Relaxed structures from a DFT study of the midpoint of the slip by 1/6[11-2] on (111) in a random fcc Al0.917Ga0.083 alloy

They can include metastable forms and reference structures, such as a clean host or a free molecule. Learned potentials proposed many of the starting structures, and made any amorphous part.

The alloy (Al66Ga6), relaxed in r2SCAN with the slip held at 50% of its length:
72
Lattice="8.4865 -4.8997 0 0 9.7994 0 -0.7072 0.4083 13.9708" pbc="T T T"
Al 6.362 -3.671 1.29
Al 4.946 -1.219 1.288
Al 7.776 -1.223 1.299
Al 0.705 1.227 1.292
Al 3.53 1.226 1.285
Al 6.365 1.219 1.288
Al 2.114 3.677 1.284
Al 4.943 3.675 1.282
Ga 7.774 3.672 1.289
Al 0.719 6.121 1.293
Al 3.552 6.12 1.303
Al 2.128 8.567 1.285
Al 7.775 -2.86 3.61
Al 4.939 -2.843 3.615
Al 0.707 -0.405 3.615
Al 3.532 -0.4 3.609
Al 6.364 -0.41 3.609
Al 2.116 2.04 3.6
Al 4.951 2.034 3.596
Al 7.78 2.033 3.615
Al 0.706 4.489 3.611
Al 3.52 4.5 3.603
Ga 6.338 4.495 3.648
Al 2.116 6.951 3.607
Al 7.782 -4.481 5.929
Al 6.362 -2.044 5.922
Al 2.116 0.408 5.923
Al 4.951 0.397 5.922
Al 7.776 0.409 5.919
Al 6.368 2.85 5.932
Al 0.699 2.865 5.919
Ga 3.539 2.862 5.917
Al 2.114 5.321 5.917
Al 4.945 5.319 5.944
Al 0.706 7.763 5.914
Al 3.531 7.759 5.922
Al 6.362 -3.666 8.241
Al 2.131 -1.222 8.231
Al 4.945 -1.233 8.235
Al 7.771 -1.224 8.226
Al 0.721 1.248 8.237
Al 3.541 1.22 8.244
Al 6.358 1.212 8.237
Al 2.125 3.679 8.232
Al 4.953 3.673 8.248
Ga 7.788 3.687 8.238
Al 0.705 6.126 8.222
Al 3.531 6.118 8.237
Al 7.782 -2.866 10.548
Al 0.718 -0.402 10.547
Al 6.354 -0.417 10.549
Al 2.133 2.04 10.55
Al 7.771 2.039 10.544
Ga 0.709 4.496 10.545
Al 2.13 6.945 10.532
Al 4.953 6.939 10.549
Al 3.536 -0.412 10.55
Al 4.955 2.039 10.551
Al 3.548 4.492 10.551
Al 6.369 4.493 10.559
Ga 0.721 7.736 12.848
Al 3.549 -2.047 12.869
Al 6.376 -2.048 12.871
Al 2.128 0.41 12.866
Al 4.95 0.409 12.866
Al 7.771 0.397 12.881
Al 0.709 2.85 12.871
Al 3.54 2.86 12.866
Al 6.363 2.86 12.866
Al 2.135 5.304 12.876
Al 4.95 5.314 12.859
Al 7.785 5.299 12.867

The alloy (Al66Ga6), relaxed in r2SCAN with the slip held at 50% of its length:
72
Lattice="8.4865 -4.8997 0 0 9.7994 0 0 -0.8166 13.9701" pbc="T T T"
Al 7.066 -4.06 1.187
Al 2.844 -1.637 1.199
Al 5.658 -1.63 1.201
Al 1.41 0.804 1.198
Al 4.249 0.823 1.202
Al 7.077 0.802 1.192
Al 0.005 3.261 1.203
Al 2.826 3.258 1.196
Al 5.655 3.268 1.206
Ga 8.472 3.269 1.193
Al 1.413 5.717 1.222
Al 4.239 5.714 1.204
Al 8.481 -4.067 3.593
Al 4.241 -1.624 3.599
Al 7.071 -1.634 3.597
Al 2.817 0.813 3.581
Al 5.66 0.812 3.584
Al 8.482 0.8 3.61
Al 1.417 3.27 3.598
Al 4.224 3.274 3.588
Ga 7.052 3.261 3.631
Al 2.827 5.731 3.6
Al 5.655 5.72 3.588
Al 1.404 8.169 3.583
Al 7.069 -3.266 5.914
Al 2.821 -0.818 5.912
Al 5.656 -0.828 5.914
Al 8.483 -0.817 5.916
Al 1.408 1.64 5.907
Ga 4.244 1.638 5.919
Al 7.072 1.623 5.929
Al 2.822 4.096 5.911
Al 5.657 4.091 5.929
Al 1.412 6.54 5.904
Al 4.242 6.531 5.912
Al 0.002 8.996 5.914
Al 5.654 -2.458 8.226
Al 8.48 -2.45 8.217
Al 1.429 0.023 8.224
Al 4.246 -0.006 8.237
Al 7.064 -0.013 8.228
Al 2.831 2.456 8.23
Al 5.657 2.45 8.24
Al 1.413 4.902 8.212
Al 4.24 4.893 8.226
Al 7.07 4.907 8.23
Ga 0.008 7.362 8.226
Al 2.839 7.352 8.22
Al 4.244 -1.638 10.542
Al 7.063 -1.637 10.541
Al 0.002 0.812 10.534
Al 2.84 0.812 10.544
Al 5.66 0.814 10.541
Al 8.479 0.816 10.528
Ga 1.416 3.272 10.545
Al 4.256 3.266 10.548
Al 7.077 3.266 10.547
Al 2.839 5.719 10.52
Al 5.66 5.711 10.539
Al 1.425 8.174 10.531
Al 7.08 -3.265 12.844
Al 7.063 1.63 12.845
Ga 1.432 6.51 12.815
Al 0.003 8.985 12.838
Al 2.831 -0.82 12.854
Al 5.655 -0.816 12.852
Al 8.479 -0.821 12.863
Al 1.415 1.627 12.858
Al 4.242 1.631 12.852
Al 2.845 4.075 12.867
Al 5.668 4.081 12.855
Al 4.263 6.529 12.85

The alloy (Al66Ga6), relaxed in r2SCAN with the slip held at 50% of its length:
72
Lattice="8.4865 -4.8997 0 0 9.7994 0 0.7072 0.4083 13.9683" pbc="T T T"
Al 5.663 -1.626 1.185
Al 8.487 -1.636 1.192
Al 1.413 0.813 1.183
Al 4.242 0.815 1.185
Al 7.07 0.819 1.188
Al 2.826 3.259 1.185
Al 5.638 3.267 1.177
Ga 8.487 3.264 1.169
Al 1.423 5.702 1.191
Al 4.244 5.717 1.191
Al 7.064 5.73 1.177
Al 2.843 8.164 1.195
Al 8.481 -3.269 3.504
Al 4.247 -0.805 3.511
Al 7.071 -0.815 3.501
Al 2.815 1.624 3.494
Al 5.654 1.643 3.507
Al 8.486 1.624 3.508
Al 1.413 4.08 3.506
Al 4.23 4.077 3.508
Ga 7.061 4.1 3.494
Al 2.821 6.539 3.502
Al 5.641 6.545 3.51
Al 1.409 8.981 3.519
Al 4.949 -2.044 5.903
Al 7.774 -2.042 5.893
Al 0.717 0.425 5.912
Al 3.526 0.403 5.901
Al 6.365 0.399 5.892
Al 2.116 2.867 5.894
Ga 4.934 2.85 5.917
Al 7.778 2.869 5.883
Al 0.703 5.314 5.898
Al 3.534 5.32 5.89
Al 6.375 5.306 5.9
Al 2.118 7.758 5.896
Al 7.777 -3.665 8.222
Al 3.545 -1.225 8.212
Al 6.36 -1.232 8.218
Al 2.133 1.247 8.222
Al 4.954 1.217 8.227
Al 7.772 1.218 8.209
Al 0.7 3.679 8.205
Al 3.536 3.679 8.22
Al 6.369 3.674 8.225
Al 2.121 6.126 8.207
Al 4.951 6.114 8.212
Ga 0.712 8.586 8.229
Al 6.368 -2.862 10.528
Al 2.132 -0.401 10.525
Al 4.951 -0.412 10.533
Al 7.77 -0.411 10.528
Al 0.708 2.036 10.526
Al 3.545 2.038 10.535
Al 6.367 2.038 10.528
Ga 2.124 4.497 10.534
Al 4.965 4.491 10.532
Al 7.783 4.491 10.541
Al 0.698 6.939 10.522
Al 3.549 6.943 10.512
Al 4.971 -2.047 12.842
Al 7.787 -2.038 12.839
Al 0.71 0.41 12.831
Al 3.538 0.405 12.847
Al 6.363 0.41 12.843
Al 4.947 2.855 12.838
Al 7.769 2.854 12.833
Al 6.374 5.308 12.843
Ga 2.144 7.733 12.812
Al 2.121 2.853 12.852
Al 0.699 5.305 12.854
Al 3.554 5.297 12.852

The alloy (Al66Ga6), relaxed in r2SCAN with the slip held at 50% of its length:
72
Lattice="8.4865 -4.8997 0 0 9.7994 0 -0.7072 0.4083 13.9726" pbc="T T T"
Al 7.063 -4.072 1.169
Al 2.843 -1.633 1.179
Al 5.662 -1.623 1.174
Al 1.411 0.811 1.176
Al 4.243 0.818 1.17
Al 7.073 0.817 1.176
Al 0 3.262 1.181
Al 2.823 3.258 1.173
Al 5.641 3.268 1.163
Al 1.423 5.701 1.185
Al 4.246 5.721 1.173
Ga -0.001 8.162 1.172
Al 5.644 -3.246 3.485
Al 1.413 -0.814 3.492
Al 4.243 -0.803 3.487
Al 7.074 -0.821 3.491
Al -0.003 1.627 3.49
Al 2.827 1.631 3.479
Al 5.664 1.628 3.477
Al 1.41 4.076 3.487
Al 4.223 4.094 3.475
Ga 7.039 4.088 3.512
Al -0.001 6.521 3.497
Al 2.823 6.541 3.482
Al 7.071 -2.459 5.811
Al 4.232 -2.439 5.799
Al 2.821 -0.001 5.802
Al 5.665 -0.002 5.811
Al 1.416 2.448 5.804
Al 7.079 2.447 5.834
Ga 4.259 2.458 5.793
Al -0.001 4.892 5.811
Al 2.816 4.905 5.797
Al 5.634 4.928 5.812
Al 1.416 7.349 5.79
Al -0.006 9.799 5.825
Al 6.36 -3.672 8.209
Al 2.124 -1.219 8.189
Al 4.943 -1.228 8.197
Al 7.777 -1.23 8.203
Al 0.724 1.25 8.205
Al 3.548 1.23 8.193
Al 6.377 1.195 8.223
Al 2.113 3.689 8.205
Al 4.949 3.666 8.201
Ga 7.771 3.687 8.212
Al 0.709 6.133 8.188
Al 3.537 6.117 8.189
Al 7.78 -2.866 10.521
Al 0.716 -0.401 10.515
Al 3.535 -0.409 10.517
Al 6.355 -0.416 10.528
Al 2.131 2.039 10.524
Al 4.952 2.04 10.518
Al 7.775 2.038 10.52
Ga 0.71 4.496 10.541
Al 3.55 4.492 10.522
Al 6.367 4.49 10.532
Al 2.135 6.945 10.499
Al 4.952 6.938 10.518
Al 7.781 -4.491 12.827
Al 3.556 -2.043 12.831
Al 6.374 -2.04 12.834
Al 2.122 0.405 12.834
Al 4.947 0.409 12.833
Al 0.708 2.852 12.844
Al 3.534 2.854 12.831
Al 6.355 2.854 12.827
Al 2.141 5.298 12.844
Al 4.96 5.308 12.834
Ga 0.728 7.735 12.807
Al 7.771 0.406 12.85

The alloy (Al66Ga6), relaxed in r2SCAN with the slip held at 50% of its length:
72
Lattice="8.4865 -4.8997 0 0 9.7994 0 0 -0.8166 13.9697" pbc="T T T"
Al 7.066 -4.072 1.159
Al 2.842 -1.635 1.169
Al 5.661 -1.624 1.168
Al 8.486 -1.634 1.172
Al 1.41 0.811 1.166
Al 4.237 0.816 1.16
Al 7.07 0.817 1.167
Al 2.825 3.26 1.169
Al 5.643 3.267 1.157
Ga 8.485 3.263 1.166
Al 1.425 5.701 1.179
Al 4.25 5.72 1.164
Al 5.648 -3.25 3.48
Al 8.485 -3.265 3.476
Al 1.414 -0.814 3.486
Al 4.242 -0.809 3.479
Al 7.074 -0.817 3.483
Al 2.823 1.629 3.469
Al 5.655 1.625 3.465
Al 1.413 4.077 3.484
Al 4.226 4.094 3.468
Ga 7.04 4.091 3.504
Al 0 6.524 3.486
Al 2.825 6.54 3.477
Al 4.242 -2.449 5.785
Al 7.074 -2.449 5.795
Al 0.002 0.012 5.791
Al 2.824 -0.003 5.792
Al 5.658 -0.007 5.795
Al 8.482 -0.001 5.795
Al 7.07 2.441 5.794
Al 1.407 2.456 5.799
Ga 4.239 2.454 5.778
Al 2.82 4.91 5.79
Al 5.656 4.912 5.807
Al 1.413 7.352 5.773
Al 7.083 -4.073 8.122
Al 2.852 -1.639 8.092
Al 5.661 -1.64 8.109
Al 1.424 0.809 8.104
Al 4.241 0.819 8.126
Al 7.062 0.813 8.116
Al 0.006 3.273 8.131
Al 2.816 3.272 8.133
Al 5.646 3.266 8.112
Al 1.409 5.738 8.097
Al 4.244 5.707 8.105
Ga 0 8.174 8.081
Al 4.235 -1.636 10.504
Al 7.048 -1.632 10.517
Al 0.008 0.842 10.513
Al 2.824 0.812 10.508
Al 5.657 0.815 10.51
Al 8.484 0.799 10.502
Ga 1.421 3.279 10.539
Al 4.269 3.261 10.515
Al 7.094 3.263 10.492
Al 2.841 5.713 10.483
Al 5.667 5.707 10.499
Al 1.412 8.163 10.472
Al 7.08 -3.262 12.824
Al 2.825 -0.824 12.818
Al 5.65 -0.815 12.827
Al 8.478 -0.818 12.844
Al 1.415 1.627 12.842
Al 4.237 1.629 12.824
Al 7.064 1.631 12.813
Al 2.852 4.073 12.837
Al 5.675 4.081 12.821
Ga 1.437 6.514 12.808
Al 4.264 6.526 12.817
Al 0.003 8.984 12.804

The alloy (Al66Ga6), relaxed in r2SCAN with the slip held at 50% of its length:
72
Lattice="8.4865 -4.8997 0 0 9.7994 0 0.7072 0.4083 13.9677" pbc="T T T"
Al 7.075 0.815 1.148
Al 5.642 3.264 1.143
Al 5.661 -1.624 1.16
Al 8.488 -1.63 1.152
Al 1.411 0.816 1.155
Al 4.244 0.815 1.152
Al 2.824 3.256 1.159
Ga 8.48 3.264 1.174
Al 1.423 5.702 1.168
Al 4.246 5.718 1.163
Al 7.061 5.727 1.161
Al 2.844 8.166 1.171
Al 8.483 -3.265 3.467
Al 4.241 -0.807 3.476
Al 7.075 -0.817 3.466
Al 2.825 1.629 3.461
Al 5.66 1.624 3.453
Al 8.487 1.623 3.479
Al 1.413 4.076 3.471
Al 4.226 4.092 3.46
Ga 7.04 4.09 3.501
Al 2.822 6.54 3.47
Al 5.643 6.55 3.473
Al 1.415 8.989 3.48
Al 7.068 -2.451 5.777
Al 2.824 -0.003 5.788
Al 5.66 -0.01 5.78
Al 8.484 0.001 5.78
Al 7.073 2.443 5.788
Al 1.407 2.453 5.779
Ga 4.245 2.452 5.775
Al 2.822 4.91 5.777
Al 5.651 4.912 5.802
Al 8.488 4.914 5.787
Al 4.237 7.35 5.786
Al 1.414 7.356 5.772
Al 5.655 -1.642 8.093
Al 8.479 -1.636 8.08
Al 1.427 0.836 8.103
Al 4.251 0.811 8.1
Al 7.067 0.804 8.088
Al 2.834 3.269 8.092
Al 5.658 3.27 8.108
Ga 8.495 3.283 8.08
Al 1.414 5.718 8.078
Al 4.235 5.713 8.101
Al 7.066 5.727 8.099
Al 2.836 8.166 8.102
Al 8.487 -3.272 10.412
Al 4.266 -0.81 10.409
Al 7.074 -0.828 10.41
Al 2.846 1.618 10.423
Al 5.67 1.641 10.407
Al 8.472 1.636 10.386
Ga 1.416 4.08 10.394
Al 4.244 4.085 10.42
Al 7.077 4.092 10.415
Al 2.821 6.536 10.42
Al 5.648 6.53 10.423
Al 1.425 8.977 10.433
Al 4.963 -2.04 12.813
Al 7.769 -2.047 12.818
Al 0.702 0.424 12.804
Al 3.531 0.399 12.814
Al 6.37 0.407 12.795
Al 4.944 2.844 12.801
Al 2.116 2.864 12.801
Al 7.787 2.853 12.786
Al 0.715 5.304 12.791
Al 3.564 5.297 12.825
Al 6.374 5.298 12.811
Ga 2.141 7.741 12.813
